Relaxed surfaces of Ba8RhSr7O32 (P1)

Miller indices refer to the conventional cell with roughly a = 10.0 Å, b = 10.0 Å, c = 10.1 Å, alpha = 83.6°, beta = 115.2°, gamma = 62.8°. A slab's termination, or an adsorbate's site, needn't be the most stable one. Unless it was free, the lattice is the bulk crystal's, which may come from another functional.

A (11-1) slab (16 Ba, 64 O, 2 Rh and 14 Sr atoms, net moment 4 μB), relaxed in r2SCAN with the first 48 atoms held:
96
Lattice="10.559 0 0 0.0051 10.8243 0 0 0 27.2109" pbc="T T F"
O 2.781 2.582 11.229
O 2.348 7.894 11.235
O 7.637 2.563 11.273
O 0.013 5.177 11.27
O 8.188 7.902 11.285
O 5.274 0.033 11.433
O 0.02 0.255 11.405
O 5.288 5.983 11.53
Ba 2.638 10.537 11.907
Ba 7.942 10.6 11.904
Sr 5.213 2.475 11.986
Sr 0.126 2.685 11.999
Ba 7.864 5.249 12.039
Ba 2.721 5.305 12.021
Sr 10.551 7.731 11.995
Rh 5.274 7.947 12.194
O 5.282 4.889 12.541
O 3.212 7.937 12.455
O 7.32 7.938 12.493
O 8.221 2.525 12.644
O 5.277 9.98 12.627
O 0.013 10.138 12.556
O 2.665 2.494 12.71
O 0.037 5.264 12.739
O 5.602 2.403 14.518
O 0.02 2.453 14.472
O 10.317 7.933 14.547
O 2.64 10.572 14.525
O 7.941 10.569 14.506
O 5.312 8.089 14.613
O 2.645 5.695 14.675
O 7.901 5.655 14.708
Sr 8.081 2.279 15.248
Sr 7.782 8.051 15.244
Ba 0.013 10.551 15.244
Sr 2.491 2.285 15.334
Ba 5.277 5.109 15.266
Ba 10.553 5.197 15.32
Sr 2.793 8.056 15.334
Ba 5.292 10.656 15.267
O 2.623 4.718 15.789
O 7.92 4.674 15.816
O 5.039 2.425 15.902
O 0.022 2.365 15.969
O 0.243 7.922 15.957
O 7.949 10.544 15.98
O 2.639 10.568 16
O 5.239 7.729 16.079
O 2.646 5.281 7.883
O 7.916 5.291 7.896
O 0.009 2.689 8.007
O 5.273 8.046 7.978
O 2.612 0.357 8.133
O 7.899 0.364 8.06
O 5.004 2.658 8.096
O 0.24 7.986 8.059
Ba 5.291 5.263 8.599
Ba 10.553 5.376 8.639
Ba 10.554 10.66 8.671
Ba 5.266 10.772 8.663
Sr 8.028 2.739 8.83
Sr 2.509 2.757 8.763
Sr 2.783 7.816 8.789
Sr 7.771 7.84 8.854
O 2.643 10.236 9.28
O 7.893 10.306 9.261
O 2.671 5.279 9.375
O 7.903 5.299 9.389
O 10.526 2.586 9.495
O 5.516 2.671 9.499
O 5.295 7.847 9.476
O 10.375 7.957 9.492
O 7.492 2.391 17.623
O 2.904 2.353 17.739
O 8.07 7.523 17.651
O 2.383 7.807 17.804
O 5.37 5.173 17.866
O 5.412 10.214 18.01
O 0.115 5.277 18.099
O 0.208 0.582 18.201
Sr 5.297 2.587 18.326
Sr 10.418 7.803 18.382
Ba 8.095 4.705 18.546
Ba 2.738 5.183 18.538
Sr 5.647 7.652 18.494
Ba 8.006 0.162 18.619
Ba 2.799 10.471 18.655
Rh 0.221 2.456 18.988
O 2.243 2.485 19.034
O 0.096 10.185 18.997
O 8.052 7.657 19.142
O 3.141 7.779 19.094
O 5.343 0.221 19.257
O 0.24 4.481 19.346
O 5.391 4.992 19.344
O 9.158 2.327 19.748

A (11-1) slab (16 Ba, 64 O, 2 Rh and 14 Sr atoms, net moment 2 μB), relaxed in r2SCAN with the first 48 atoms held:
96
Lattice="10.559 0 0 0.0051 10.8243 0 0 0 27.2227" pbc="T T F"
O 5.298 7.991 11.144
O 5.031 2.647 11.218
O 2.656 5.282 11.177
O 7.913 5.286 11.196
O 0.321 7.941 11.189
O 7.918 0.408 11.347
O 0.026 2.803 11.284
O 2.615 0.368 11.379
Sr 2.496 2.764 11.916
Ba 5.286 5.265 11.915
Ba 0.006 5.369 11.938
Sr 2.8 7.817 11.919
Ba 10.555 10.647 11.938
Sr 8.066 2.769 12.005
Sr 7.769 7.823 12.005
Ba 5.272 10.735 11.991
O 2.639 10.212 12.488
O 7.901 10.256 12.46
O 5.517 2.636 12.629
O 5.3 7.903 12.641
O 10.317 7.963 12.573
O 2.663 5.258 12.652
O 7.912 5.281 12.672
O 10.512 2.443 12.75
O 2.781 2.582 14.472
O 7.637 2.563 14.517
O 0.013 5.177 14.514
O 2.348 7.894 14.479
O 8.188 7.902 14.529
O 0.02 0.255 14.648
O 5.274 0.033 14.677
O 5.288 5.983 14.773
Ba 7.942 10.6 15.147
Sr 5.213 2.475 15.23
Sr 0.126 2.685 15.242
Sr 10.551 7.731 15.238
Ba 2.638 10.537 15.151
Ba 7.864 5.249 15.283
Ba 2.721 5.305 15.265
Rh 5.274 7.947 15.438
O 3.212 7.937 15.699
O 7.32 7.938 15.737
O 5.282 4.889 15.784
O 0.013 10.138 15.8
O 8.221 2.525 15.888
O 5.277 9.98 15.87
O 2.665 2.494 15.954
O 0.037 5.264 15.982
O 5.293 10.711 7.887
O 2.931 2.616 8.044
O 7.612 2.617 8.034
O 2.38 8.125 7.964
O 8.07 8.138 8.004
O 10.56 5.559 8.07
O 5.307 5.842 8.1
O 0.007 0.755 8.281
Ba 7.924 5.248 8.527
Ba 2.657 5.299 8.514
Ba 8.016 0.021 8.633
Ba 2.567 10.794 8.628
Sr 5.374 8.246 8.739
Sr 5.268 2.411 8.797
Sr 10.52 7.973 8.796
Rh 10.556 2.686 8.975
O 5.29 4.875 9.236
O 0.006 10.425 9.231
O 2.066 2.664 9.255
O 8.474 2.669 9.252
O 10.56 4.764 9.326
O 2.831 8.074 9.389
O 5.31 10.758 9.377
O 7.971 8.071 9.493
O 5.569 2.374 17.682
O 10.537 2.359 17.708
O 10.42 7.923 17.678
O 5.333 8.141 17.804
O 2.671 10.616 17.793
O 7.929 10.588 17.8
O 7.894 5.566 17.92
O 2.643 5.918 18.104
Sr 7.819 8.041 18.329
Sr 2.885 8.171 18.289
Sr 2.512 2.225 18.381
Sr 8.054 2.322 18.352
O 2.595 4.506 18.375
Ba 5.275 5.109 18.51
Ba 10.544 10.499 18.519
Ba 10.542 5.234 18.562
Ba 5.344 10.661 18.638
O 5.048 2.432 19.081
O 7.913 4.699 19.134
O 0.049 2.37 19.199
O 10.286 7.888 19.161
O 5.297 7.796 19.289
O 2.646 10.523 19.283
O 7.937 10.655 19.292
